Relaxed point defects in ScAl3N4 (Amm2)

Each is one defect in a periodic cell, named by the atoms that it adds and removes. Nearby atoms may have rearranged, and its site needn't be the most stable one. Unless it was free, the lattice is the bulk crystal's, which may come from another functional.

Sc in place of one N atom (Al27N35Sc10, charge -3, atomic moments summing to 0.6 μB), loosely relaxed in r2SCAN:
72
Lattice="9.5206 0 0 3.1735 0 -9.0105 0 9.5798 -4.5052" pbc="T T T"
N 4.702 9.536 -12.257
Al 10.979 7.986 -11.401
Al 4.73 7.945 -11.322
Al 7.852 8.067 -11.265
Al 4.781 4.782 -11.222
Al 11.144 4.791 -11.198
Al 7.957 4.943 -11.192
N 3.05 7.944 -10.453
N 6.368 4.78 -10.164
N 6.262 8.077 -10.223
N 9.445 8.091 -10.24
N 3.205 4.786 -10.133
N 9.55 4.815 -10.134
Al 3.06 9.564 -9.555
Al 6.387 3.246 -9.028
Al 3.175 3.261 -8.989
Sc 6.357 6.459 -8.967
Sc 9.58 6.482 -8.956
Al 9.555 3.326 -8.945
Sc 3.233 6.52 -8.915
Al 5.895 9.573 -8.844
N 10.987 0.006 -7.883
N 4.79 3.126 -7.918
N 7.938 3.238 -7.859
N 11.107 3.292 -7.86
N 7.908 0.035 -7.776
N 4.821 6.08 -7.719
N 7.973 6.373 -7.741
N 11.149 6.412 -7.669
Sc 3.533 9.576 -7.091
Al 10.989 1.606 -6.894
Al 4.736 1.548 -6.814
Al 7.856 1.579 -6.765
Al 4.78 4.606 -6.684
Al 1.632 4.812 -6.689
Al 7.942 4.804 -6.721
Al 5.012 7.58 -6.657
Al 7.958 7.944 -6.723
Al 1.557 7.999 -6.605
N 3.06 1.601 -5.951
N 6.267 1.485 -5.72
N 9.449 1.538 -5.735
N 9.535 4.85 -5.667
N 3.307 7.749 -5.727
N 3.199 4.734 -5.601
N 6.376 4.772 -5.643
N 6.499 7.71 -5.57
N 9.492 7.806 -5.642
Al 9.46 0.021 -4.575
Sc 6.393 3.095 -4.452
Sc 9.574 3.171 -4.482
Al 3.221 6.306 -4.512
Al 9.505 6.335 -4.49
Sc 3.105 9.574 -4.524
Sc 3.236 3.004 -4.388
Al 6.373 6.264 -4.448
N 1.618 0.001 -3.655
N 1.606 6.332 -3.41
N 7.922 6.306 -3.36
N 4.767 6.448 -3.351
N 7.991 0.01 -3.27
N 1.607 3.172 -3.178
N 8 3.224 -3.216
N 4.851 3.48 -3.225
Al 7.971 1.651 -2.207
Al 5.023 1.981 -2.154
Al 1.553 1.584 -2.111
N 3.31 1.818 -1.237
N 9.5 1.787 -1.129
N 6.502 1.878 -1.054
Sc 6.202 0.002 -0.176
Sc 9.53 0.003 -0.075

Al in place of one N atom (Al28N35Sc9, charge +2), loosely relaxed in r2SCAN:
72
Lattice="9.5206 0 0 3.1735 0 -9.0105 0 9.5798 -4.5052" pbc="T T T"
Sc 3.337 9.566 -13.27
N 11.094 9.571 -12.289
Al 4.633 7.65 -11.374
Al 7.979 7.913 -11.297
Al 11.08 7.968 -11.297
N 3.165 8.04 -10.254
N 3.147 4.686 -10.231
N 6.338 4.723 -10.229
N 9.498 4.703 -10.215
N 6.321 8.144 -10.202
N 9.502 8.076 -10.236
Al 3.144 3.209 -9.054
Al 6.323 3.222 -9.058
Al 3.179 9.573 -9.073
Sc 9.458 0.011 -8.978
Al 9.51 3.208 -9.044
Sc 3.157 6.354 -9.013
Sc 6.353 6.399 -9.016
Sc 9.503 6.382 -9.021
Al 9.516 9.575 -9.043
N 7.908 3.224 -7.902
N 11.088 3.191 -7.9
N 4.732 3.425 -7.944
N 1.589 9.554 -7.918
N 11.081 6.369 -7.778
N 4.774 6.461 -7.792
N 7.687 0.007 -7.743
N 7.925 6.434 -7.741
Al 4.634 1.925 -6.879
Al 6.013 0.005 -6.833
Al 11.077 1.594 -6.793
Al 7.974 1.682 -6.793
Al 7.914 4.836 -6.766
Al 11.087 4.794 -6.771
Al 4.748 4.916 -6.757
Al 1.558 7.939 -6.786
Al 4.759 7.985 -6.76
Al 7.964 7.992 -6.689
N 3.167 1.521 -5.76
N 3.161 7.851 -5.753
N 6.319 1.453 -5.699
N 9.498 1.497 -5.733
N 3.163 4.872 -5.722
N 6.331 4.893 -5.698
N 9.492 4.862 -5.726
N 6.334 7.934 -5.668
N 9.56 7.942 -5.617
Al 9.495 6.346 -4.555
Al 3.146 6.367 -4.553
Sc 3.148 3.203 -4.513
Sc 6.352 3.201 -4.511
Sc 9.497 3.189 -4.518
Al 6.34 6.391 -4.532
Al 6.362 0.01 -4.307
N 4.735 0.028 -3.354
N 1.557 6.157 -3.441
N 4.739 6.382 -3.399
N 7.916 6.369 -3.395
N 7.965 0.004 -3.333
N 1.554 3.122 -3.279
N 4.764 3.207 -3.288
N 7.921 3.155 -3.237
Al 1.552 1.582 -2.278
Al 4.754 1.655 -2.258
Al 1.566 4.666 -2.253
Al 4.747 4.772 -2.27
Al 7.911 4.761 -2.265
Al 7.96 1.594 -2.185
N 3.159 1.739 -1.246
N 6.329 1.669 -1.169
N 9.554 1.613 -1.105
Sc 3.034 0.005 -0.231

Al in place of one N atom (Al28N35Sc9, charge +4), loosely relaxed in r2SCAN:
72
Lattice="9.5206 0 0 3.1735 0 -9.0105 0 9.5798 -4.5052" pbc="T T T"
Al 4.869 7.925 -11.254
Al 7.934 8 -11.253
Al 11.099 4.79 -11.243
Al 11 7.937 -11.245
N 3.194 4.723 -10.225
N 6.357 4.724 -10.215
N 9.497 4.73 -10.226
N 6.359 8.099 -10.18
N 9.508 8.105 -10.177
N 3.176 8.225 -10.16
Al 3.175 3.242 -9.051
Al 6.39 3.247 -9.068
Al 9.479 3.251 -9.074
Sc 9.538 0.002 -8.999
Sc 3.187 6.369 -9.031
Sc 6.355 6.382 -8.996
Sc 9.504 6.384 -9
Al 3.178 9.343 -8.565
N 7.935 3.211 -7.873
N 4.782 3.289 -7.919
N 11.086 3.292 -7.923
N 7.936 0.023 -7.764
N 4.74 6.421 -7.75
N 11.138 6.401 -7.774
N 4.64 0.09 -7.654
N 7.931 6.395 -7.746
N 11.233 0.101 -7.647
Al 5.124 1.784 -6.932
Al 10.751 1.792 -6.924
Al 7.935 1.613 -6.759
Al 7.921 7.965 -6.758
Al 7.935 4.827 -6.731
Al 1.588 4.851 -6.726
Al 4.765 4.856 -6.725
Al 1.564 7.904 -6.697
Al 4.798 7.93 -6.669
Al 3.178 0.303 -6.493
N 6.391 1.539 -5.659
N 9.479 1.545 -5.657
N 3.177 4.827 -5.655
N 6.347 4.901 -5.676
N 9.526 4.9 -5.675
N 3.168 7.882 -5.663
N 9.506 7.874 -5.683
N 6.373 7.909 -5.643
Sc 3.185 3.055 -4.594
Al 6.365 0.011 -4.487
Al 9.5 0.016 -4.485
Sc 6.351 3.242 -4.466
Sc 9.512 3.244 -4.463
Al 3.189 6.349 -4.497
Al 6.343 6.389 -4.498
Al 9.509 6.391 -4.497
Sc 3.164 9.556 -4.496
N 1.586 6.41 -3.362
N 4.762 6.405 -3.367
N 1.54 0.001 -3.272
N 4.81 0 -3.274
N 7.933 0.019 -3.348
N 1.658 3.194 -3.299
N 4.702 3.174 -3.277
N 7.935 6.421 -3.343
N 7.926 3.224 -3.226
Al 7.918 1.645 -2.255
Al 1.62 4.769 -2.267
Al 4.74 4.787 -2.28
Al 4.764 1.642 -2.197
Al 1.601 1.671 -2.225
N 9.522 1.744 -1.203
N 3.167 1.673 -1.135
N 6.354 1.689 -1.148
Sc 9.517 0.029 -0.182

Al in place of one N atom (Al28N35Sc9, charge +6), loosely relaxed in r2SCAN:
72
Lattice="9.5206 0 0 3.1735 0 -9.0105 0 9.5798 -4.5052" pbc="T T T"
Sc 3.445 9.569 -13.441
N 11.344 9.574 -12.227
Al 8.075 7.862 -11.329
Al 11.13 7.956 -11.278
Al 4.64 7.517 -11.106
N 6.268 8.151 -10.325
N 3.109 4.679 -10.214
N 6.312 4.709 -10.229
N 9.468 4.706 -10.212
N 3.181 8.045 -10.187
N 9.534 8.074 -10.237
Al 3.08 3.178 -9.053
Al 6.305 3.219 -9.043
Al 9.476 3.225 -9.034
Sc 3.074 6.307 -8.973
Sc 6.373 6.368 -9.042
Sc 9.488 6.381 -9.002
Al 3.129 9.565 -8.996
Sc 9.756 0.013 -8.917
N 11.058 3.185 -7.888
N 4.702 3.259 -7.938
N 7.885 3.251 -7.905
N 4.757 6.35 -7.856
N 1.54 9.565 -7.9
N 7.857 0.014 -7.732
N 7.886 6.445 -7.748
N 11.038 6.389 -7.718
Al 6.247 0.005 -6.942
Al 11.124 1.609 -6.77
Al 8.07 1.747 -6.824
Al 4.723 4.857 -6.755
Al 7.899 4.852 -6.763
Al 4.781 7.831 -6.845
Al 1.496 7.982 -6.761
Al 11.036 4.792 -6.747
Al 7.895 8.004 -6.725
Al 4.634 2.042 -6.605
N 6.268 1.442 -5.819
N 3.182 1.5 -5.689
N 9.53 1.508 -5.733
N 3.137 4.875 -5.726
N 6.306 4.903 -5.716
N 9.461 4.871 -5.694
N 3.087 7.875 -5.709
N 6.237 7.973 -5.647
N 9.461 7.964 -5.632
Al 9.493 0 -4.545
Sc 3.067 3.24 -4.484
Sc 6.355 3.236 -4.537
Sc 9.464 3.196 -4.493
Al 3.127 6.368 -4.543
Al 6.31 6.385 -4.529
Al 9.436 6.371 -4.547
Al 6.282 0.01 -4.335
N 7.887 0.008 -3.385
N 4.737 3.264 -3.351
N 1.531 6.292 -3.428
N 4.715 6.373 -3.41
N 7.887 6.383 -3.387
N 4.687 0.011 -3.278
N 1.511 3.138 -3.233
N 7.862 3.157 -3.236
Al 1.496 1.563 -2.258
Al 4.771 1.781 -2.337
Al 4.731 4.794 -2.271
Al 7.873 4.769 -2.263
Al 7.884 1.591 -2.22
Al 1.524 4.674 -2.222
N 3.083 1.714 -1.198
N 6.227 1.63 -1.14
N 9.454 1.597 -1.129
Sc 3.953 0.007 -0.69

Al in place of one N atom (Al28N35Sc9, charge -2), loosely relaxed in r2SCAN:
72
Lattice="9.5206 0 0 3.1735 0 -9.0105 0 9.5798 -4.5052" pbc="T T T"
N 4.828 9.547 -12.376
Al 7.977 8.036 -11.388
Al 11.066 7.997 -11.387
Al 4.783 8 -11.34
Al 4.757 4.782 -11.208
Al 11.129 4.787 -11.226
Al 7.917 4.936 -11.178
N 3.12 8.045 -10.378
N 6.428 8.061 -10.368
N 9.525 8.122 -10.266
N 9.542 4.819 -10.16
N 3.177 4.733 -10.143
N 6.325 4.844 -10.108
Al 2.975 9.553 -9.218
Al 6.566 9.577 -9.218
Al 3.177 3.219 -8.995
Al 9.568 3.331 -8.972
Sc 3.22 6.479 -8.97
Sc 9.531 6.483 -8.998
Al 6.298 3.32 -8.942
Sc 6.282 6.569 -8.914
N 7.973 0.036 -7.89
N 11.019 0.001 -7.899
N 7.954 3.27 -7.9
N 11.116 3.256 -7.865
N 4.734 3.151 -7.843
N 7.93 6.38 -7.757
N 11.13 6.375 -7.754
N 4.736 6.136 -7.655
Al 4.77 9.577 -7.731
Al 7.971 1.615 -6.881
Al 11.064 1.583 -6.878
Al 4.781 1.511 -6.829
Al 1.624 4.805 -6.716
Al 7.917 4.808 -6.728
Al 1.599 7.943 -6.742
Al 7.94 7.944 -6.743
Al 4.742 4.629 -6.649
Al 4.746 7.601 -6.511
N 3.117 1.475 -5.882
N 6.424 1.515 -5.859
N 9.521 1.523 -5.754
N 9.526 4.889 -5.696
N 9.526 7.876 -5.685
N 3.157 4.734 -5.582
N 6.361 4.722 -5.617
N 3.083 7.7 -5.583
N 6.437 7.688 -5.611
Al 9.527 0.028 -4.553
Sc 9.53 3.198 -4.53
Al 6.387 6.243 -4.466
Al 9.524 6.37 -4.508
Sc 3.212 2.992 -4.422
Sc 6.308 3.013 -4.409
Al 3.136 6.259 -4.431
N 1.493 0.003 -3.377
N 8.039 0.009 -3.377
N 7.948 6.329 -3.371
N 4.781 6.403 -3.39
N 1.561 6.331 -3.342
N 1.578 3.212 -3.239
N 7.96 3.218 -3.25
N 4.75 3.423 -3.159
Al 1.579 1.642 -2.228
Al 7.953 1.65 -2.238
Al 4.756 1.969 -2
N 9.521 1.713 -1.164
N 3.083 1.877 -1.08
N 6.444 1.888 -1.102
Sc 6.28 0 -0.252
Sc 3.25 0.001 -0.193
Sc 9.522 0 -0.021

Al in place of one N atom (Al28N35Sc9, charge -4), loosely relaxed in r2SCAN:
72
Lattice="9.5206 0 0 3.1735 0 -9.0105 0 9.5798 -4.5052" pbc="T T T"
N 4.885 9.565 -12.398
Al 4.93 7.93 -11.444
Al 11.073 7.974 -11.393
Al 8.025 8.011 -11.276
Al 4.746 4.785 -11.174
Al 11.114 4.805 -11.193
Al 7.913 4.872 -11.196
N 3.229 7.922 -10.654
N 6.454 8.017 -10.308
N 9.515 4.766 -10.169
N 9.62 8.107 -10.164
N 3.158 4.825 -10.107
N 6.345 4.825 -10.125
Al 3.655 9.566 -9.944
Al 3.144 3.309 -8.955
Al 9.516 3.27 -9.012
Sc 9.506 6.421 -8.966
Al 6.353 3.341 -8.944
Sc 6.306 6.511 -8.897
Sc 3.168 6.676 -8.933
N 11.041 0 -7.862
N 4.779 3.261 -7.895
N 7.974 3.252 -7.865
N 11.051 3.272 -7.884
N 8.01 0.013 -7.753
N 4.705 6.247 -7.666
N 7.929 6.364 -7.687
N 11.073 6.369 -7.682
N 1.393 9.578 -7.371
Al 4.925 1.621 -6.938
Al 11.075 1.606 -6.889
Al 8.027 1.595 -6.774
Al 4.723 4.711 -6.672
Al 1.595 4.78 -6.687
Al 7.926 4.786 -6.691
Al 7.897 7.951 -6.712
Al 1.511 7.849 -6.553
Al 4.665 7.812 -6.623
N 3.227 1.63 -6.146
N 6.454 1.586 -5.812
N 9.619 1.485 -5.661
N 6.323 7.784 -5.669
N 3.156 4.69 -5.594
N 6.335 4.79 -5.647
N 9.515 4.848 -5.645
N 9.423 7.804 -5.569
N 3.073 7.67 -5.503
Sc 6.291 9.578 -4.655
Al 6.204 0.018 -4.642
Sc 3.317 9.567 -4.649
Sc 9.518 3.171 -4.461
Al 6.334 6.305 -4.51
Al 9.583 0.003 -4.395
Sc 3.171 2.856 -4.412
Sc 6.321 3.102 -4.406
Al 3.173 6.19 -4.437
Al 9.492 6.319 -4.443
N 1.601 6.262 -3.374
N 7.878 6.313 -3.386
N 4.794 6.379 -3.363
N 7.949 0.002 -3.344
Al 3.35 0 -3.185
N 1.548 3.201 -3.166
N 7.944 3.228 -3.187
N 4.72 3.337 -3.176
Al 7.897 1.638 -2.212
Al 4.693 1.757 -2.142
Al 1.511 1.723 -2.04
N 6.33 1.793 -1.155
N 9.423 1.802 -1.062
N 3.097 1.876 -1.007
Sc 0.028 0.011 -0.018

Al in place of one N atom (Al28N35Sc9, charge +3, atomic moments summing to 0.4 μB), loosely relaxed in r2SCAN:
72
Lattice="9.5206 0 0 3.1735 0 -9.0105 0 9.5798 -4.5052" pbc="T T T"
Sc 6.326 9.549 -13.495
Al 7.931 7.997 -11.255
Al 11.103 4.793 -11.247
Al 4.849 7.925 -11.249
Al 11.014 7.937 -11.245
N 3.193 4.747 -10.225
N 6.358 4.724 -10.229
N 9.49 4.736 -10.244
N 6.355 8.092 -10.18
N 9.507 8.098 -10.179
N 3.174 8.208 -10.175
Al 6.39 3.247 -9.079
Al 3.172 3.26 -9.056
Al 9.478 3.26 -9.086
Sc 9.543 0.004 -8.985
Sc 3.187 6.402 -9.014
Sc 6.35 6.377 -8.996
Sc 9.509 6.381 -9
Al 3.191 9.465 -8.572
N 4.799 3.313 -7.951
N 11.062 3.332 -7.969
N 7.933 3.215 -7.883
N 7.93 0.019 -7.762
N 11.13 6.406 -7.765
N 4.748 6.416 -7.739
N 7.93 6.399 -7.747
N 4.841 9.542 -7.737
N 1.525 9.557 -7.745
N 4.637 0.086 -7.643
N 11.227 0.092 -7.64
Al 5.069 1.807 -6.934
Al 10.826 1.834 -6.928
Al 7.938 1.614 -6.764
Al 7.924 7.968 -6.75
Al 1.592 4.848 -6.733
Al 4.76 4.847 -6.727
Al 7.935 4.826 -6.734
Al 1.565 7.913 -6.693
Al 4.801 7.928 -6.661
Al 3.171 0.34 -6.447
N 6.374 1.542 -5.674
N 9.501 1.55 -5.679
N 3.175 4.801 -5.66
N 6.349 4.895 -5.677
N 9.525 4.898 -5.677
N 9.504 7.876 -5.668
N 3.169 7.871 -5.649
N 6.381 7.904 -5.628
Sc 3.176 2.969 -4.611
Al 6.357 0.008 -4.484
Al 9.514 0.017 -4.488
Sc 6.346 3.233 -4.468
Sc 9.517 3.237 -4.47
Al 3.185 6.33 -4.504
Al 6.346 6.385 -4.496
Al 9.509 6.388 -4.496
N 7.939 0.022 -3.353
N 1.587 6.402 -3.366
N 4.759 6.397 -3.371
N 1.65 3.184 -3.295
N 4.704 3.155 -3.281
N 7.932 6.412 -3.348
N 7.931 3.222 -3.229
Al 7.921 1.645 -2.25
Al 1.614 4.766 -2.273
Al 4.737 4.776 -2.295
Al 4.771 1.624 -2.2
Al 1.595 1.658 -2.223
N 9.519 1.749 -1.191
N 3.17 1.666 -1.135
N 6.359 1.691 -1.144
Sc 9.515 0.032 -0.155

Al in place of one N atom (Al28N35Sc9, charge +1, atomic moments summing to 0.6 μB), loosely relaxed in r2SCAN:
72
Lattice="9.5206 0 0 3.1735 0 -9.0105 0 9.5798 -4.5052" pbc="T T T"
Sc 3.422 9.567 -13.343
N 11.129 9.571 -12.307
Al 4.62 7.669 -11.367
Al 7.98 7.926 -11.283
Al 11.093 7.988 -11.303
N 3.14 4.693 -10.224
N 6.333 4.73 -10.227
N 9.497 4.704 -10.21
N 3.153 8.03 -10.224
N 6.315 8.145 -10.203
N 9.512 8.074 -10.23
Al 3.134 3.208 -9.052
Al 6.317 3.222 -9.056
Al 3.175 9.572 -9.062
Sc 9.444 0.01 -8.981
Al 9.509 3.207 -9.039
Sc 3.153 6.355 -8.992
Sc 6.347 6.406 -9.021
Sc 9.507 6.384 -9.019
Al 9.516 9.575 -9.043
N 7.905 3.219 -7.894
N 11.083 3.192 -7.892
N 4.723 3.424 -7.938
N 1.582 9.553 -7.914
N 7.921 6.427 -7.752
N 11.072 6.365 -7.766
N 4.78 6.457 -7.785
N 7.718 0.009 -7.691
Al 6.011 0.007 -6.878
Al 4.619 1.909 -6.874
Al 11.091 1.575 -6.8
Al 7.977 1.671 -6.778
Al 7.91 4.836 -6.769
Al 11.084 4.791 -6.762
Al 4.743 4.914 -6.751
Al 1.55 7.944 -6.764
Al 4.767 7.987 -6.75
Al 7.954 7.985 -6.695
N 3.16 7.801 -5.779
N 3.157 1.526 -5.732
N 6.315 1.454 -5.699
N 9.51 1.499 -5.728
N 3.16 4.859 -5.711
N 6.329 4.895 -5.698
N 9.486 4.86 -5.723
N 6.345 7.918 -5.669
N 9.53 7.912 -5.639
Al 9.486 6.349 -4.553
Sc 3.143 3.196 -4.493
Sc 6.345 3.197 -4.519
Sc 9.498 3.187 -4.516
Al 3.139 6.367 -4.547
Al 6.339 6.391 -4.528
Al 6.354 0.011 -4.329
N 4.738 0.027 -3.36
N 1.548 6.16 -3.431
N 4.738 6.386 -3.389
N 7.912 6.369 -3.387
N 7.956 0.004 -3.341
N 1.542 3.122 -3.269
N 4.773 3.212 -3.284
N 7.915 3.164 -3.247
Al 1.543 1.576 -2.255
Al 4.762 1.653 -2.25
Al 4.745 4.772 -2.265
Al 7.908 4.763 -2.264
Al 7.951 1.603 -2.191
Al 1.557 4.667 -2.249
N 3.159 1.786 -1.275
N 6.338 1.684 -1.17
N 9.524 1.645 -1.126
Sc 3.142 0.005 -0.332

Al in place of one N atom (Al28N35Sc9, charge +5, atomic moments summing to 0.5 μB), loosely relaxed in r2SCAN:
72
Lattice="9.5206 0 0 3.1735 0 -9.0105 0 9.5798 -4.5052" pbc="T T T"
Sc 3.445 9.567 -13.459
N 11.345 9.574 -12.242
Al 8.057 7.882 -11.322
Al 11.134 7.964 -11.272
Al 4.626 7.547 -11.113
N 6.267 8.15 -10.317
N 3.112 4.681 -10.213
N 6.314 4.711 -10.23
N 9.471 4.702 -10.205
N 3.171 8.04 -10.166
N 9.531 8.078 -10.241
Al 3.083 3.181 -9.055
Al 6.308 3.217 -9.047
Al 9.48 3.221 -9.03
Sc 3.071 6.307 -8.965
Sc 6.37 6.369 -9.043
Sc 9.484 6.383 -9.008
Al 3.125 9.572 -8.995
Al 9.499 9.578 -9.05
Sc 9.734 0.01 -8.911
N 7.885 3.243 -7.899
N 11.061 3.18 -7.886
N 4.703 3.255 -7.935
N 1.541 9.564 -7.895
N 4.762 6.352 -7.85
N 7.839 0.013 -7.739
N 7.882 6.444 -7.746
N 11.025 6.379 -7.731
Al 6.2 0.005 -6.96
Al 11.129 1.603 -6.765
Al 8.052 1.725 -6.818
Al 11.041 4.792 -6.75
Al 4.723 4.854 -6.755
Al 7.898 4.851 -6.761
Al 4.776 7.84 -6.837
Al 1.511 7.966 -6.768
Al 7.902 8.005 -6.724
Al 4.618 2.016 -6.61
N 6.265 1.443 -5.811
N 3.168 1.52 -5.662
N 9.526 1.5 -5.738
N 3.139 4.875 -5.724
N 6.306 4.904 -5.71
N 9.462 4.87 -5.693
N 3.105 7.863 -5.726
N 6.248 7.968 -5.645
N 9.472 7.952 -5.641
Sc 6.358 3.232 -4.54
Sc 9.469 3.191 -4.501
Sc 3.073 3.253 -4.468
Al 3.132 6.373 -4.547
Al 6.313 6.385 -4.522
Al 9.44 6.368 -4.549
Al 6.295 0.009 -4.351
N 7.895 0.007 -3.385
N 1.533 6.302 -3.424
N 4.718 6.378 -3.402
N 7.891 6.384 -3.382
N 4.697 0.01 -3.296
N 4.753 3.259 -3.342
N 1.504 3.15 -3.238
N 7.867 3.155 -3.239
Al 1.51 1.576 -2.263
Al 4.77 1.769 -2.329
Al 4.738 4.791 -2.269
Al 7.874 4.765 -2.259
Al 7.892 1.59 -2.22
Al 1.522 4.685 -2.226
N 3.1 1.726 -1.215
N 6.24 1.631 -1.138
N 9.466 1.606 -1.137
Sc 3.92 0.007 -0.685

Al in place of one N atom (Al28N35Sc9, charge -1, atomic moments summing to 0.5 μB), loosely relaxed in r2SCAN:
72
Lattice="9.5206 0 0 3.1735 0 -9.0105 0 9.5798 -4.5052" pbc="T T T"
N 4.821 9.545 -12.362
Al 7.978 8.033 -11.378
Al 11.064 7.991 -11.377
Al 4.78 7.987 -11.343
Al 4.757 4.775 -11.218
Al 11.125 4.784 -11.232
Al 7.922 4.937 -11.183
N 3.129 8.03 -10.363
N 6.415 8.054 -10.353
N 9.524 8.119 -10.251
N 3.175 4.715 -10.156
N 9.542 4.81 -10.163
N 6.327 4.828 -10.118
Al 2.994 9.547 -9.275
Al 3.176 3.211 -9
Al 9.571 3.329 -8.966
Sc 3.215 6.436 -8.984
Sc 9.53 6.47 -8.997
Al 6.298 3.312 -8.944
Sc 6.288 6.527 -8.93
N 7.969 0.036 -7.875
N 11.029 0 -7.88
N 11.12 3.248 -7.862
N 7.952 3.265 -7.898
N 4.733 3.149 -7.85
N 7.927 6.382 -7.76
N 11.134 6.374 -7.758
N 4.737 6.141 -7.668
Al 7.973 1.62 -6.874
Al 11.064 1.587 -6.865
Al 4.779 1.521 -6.833
Al 4.743 4.632 -6.661
Al 1.621 4.805 -6.72
Al 7.92 4.81 -6.733
Al 1.599 7.931 -6.737
Al 7.939 7.934 -6.738
Al 4.744 7.572 -6.493
N 3.128 1.484 -5.863
N 6.413 1.528 -5.85
N 9.52 1.524 -5.74
N 9.526 4.894 -5.702
N 9.526 7.881 -5.692
N 6.36 4.741 -5.627
N 3.16 4.751 -5.593
N 3.084 7.711 -5.585
N 6.433 7.701 -5.615
Al 6.548 0.004 -4.773
Al 9.527 0.027 -4.552
Sc 9.527 3.209 -4.531
Al 6.388 6.254 -4.463
Al 9.523 6.37 -4.512
Sc 9.522 9.576 -4.524
Sc 3.207 3.034 -4.434
Sc 6.311 3.053 -4.423
Al 3.136 6.266 -4.431
N 1.551 0.004 -3.381
N 7.981 0.01 -3.382
N 7.948 6.336 -3.371
N 4.781 6.411 -3.387
N 7.954 3.216 -3.255
N 1.561 6.331 -3.346
Al 4.772 0.003 -3.164
N 1.58 3.208 -3.247
N 4.751 3.426 -3.168
Al 1.581 1.652 -2.224
Al 7.951 1.662 -2.232
Al 4.764 2.006 -1.978
N 9.522 1.702 -1.171
N 3.088 1.866 -1.088
N 6.446 1.882 -1.098
Sc 3.241 0 -0.172
Sc 6.29 0.002 -0.223

Al in place of one N atom (Al28N35Sc9, charge -3, atomic moments summing to 0.4 μB), loosely relaxed in r2SCAN:
72
Lattice="9.5206 0 0 3.1735 0 -9.0105 0 9.5798 -4.5052" pbc="T T T"
N 4.893 9.565 -12.379
Al 4.932 7.916 -11.45
Al 11.084 7.981 -11.39
Al 8.036 8.013 -11.29
Al 4.741 4.785 -11.17
Al 11.112 4.799 -11.199
Al 7.919 4.86 -11.201
N 3.243 7.934 -10.65
N 6.469 8.017 -10.313
N 9.515 4.762 -10.166
N 9.621 8.106 -10.162
N 3.151 4.825 -10.103
N 6.35 4.818 -10.126
Al 3.666 9.563 -9.909
Al 3.139 3.308 -8.951
Al 9.517 3.269 -9.008
Sc 9.515 6.417 -8.966
Al 6.354 3.34 -8.939
Sc 6.296 6.503 -8.918
Sc 3.168 6.679 -8.935
N 11.044 0.001 -7.869
N 4.778 3.268 -7.895
N 7.974 3.254 -7.859
N 11.052 3.265 -7.877
N 8.017 0.015 -7.777
N 4.707 6.256 -7.672
N 7.924 6.375 -7.711
N 11.075 6.365 -7.684
N 1.376 9.579 -7.364
Al 4.925 1.632 -6.942
Al 11.085 1.6 -6.883
Al 8.035 1.594 -6.784
Al 4.722 4.718 -6.675
Al 1.594 4.776 -6.685
Al 7.927 4.801 -6.699
Al 7.891 7.947 -6.712
Al 1.505 7.844 -6.552
Al 4.651 7.803 -6.615
N 3.24 1.615 -6.138
N 6.464 1.581 -5.811
N 9.618 1.485 -5.657
N 6.315 7.785 -5.67
N 3.158 4.687 -5.594
N 6.338 4.798 -5.647
N 9.51 4.854 -5.645
N 9.415 7.809 -5.567
N 3.066 7.67 -5.49
Al 6.243 0.012 -4.658
Sc 3.308 9.565 -4.644
Sc 9.525 3.178 -4.464
Al 6.337 6.309 -4.505
Al 9.583 0.004 -4.394
Sc 3.167 2.851 -4.414
Sc 6.317 3.111 -4.428
Al 3.172 6.183 -4.433
Al 9.489 6.323 -4.44
N 1.6 6.255 -3.374
N 7.88 6.318 -3.377
N 4.795 6.375 -3.359
N 7.928 0.005 -3.344
Al 3.327 0.001 -3.166
N 1.547 3.202 -3.165
N 7.938 3.224 -3.207
N 4.724 3.327 -3.188
Al 7.894 1.648 -2.211
Al 4.673 1.768 -2.132
Al 1.503 1.726 -2.039
N 6.32 1.797 -1.161
N 9.414 1.8 -1.06
N 3.087 1.87 -0.994
Sc 6.303 0.001 -0.155
Sc 0.039 0.013 -0.014
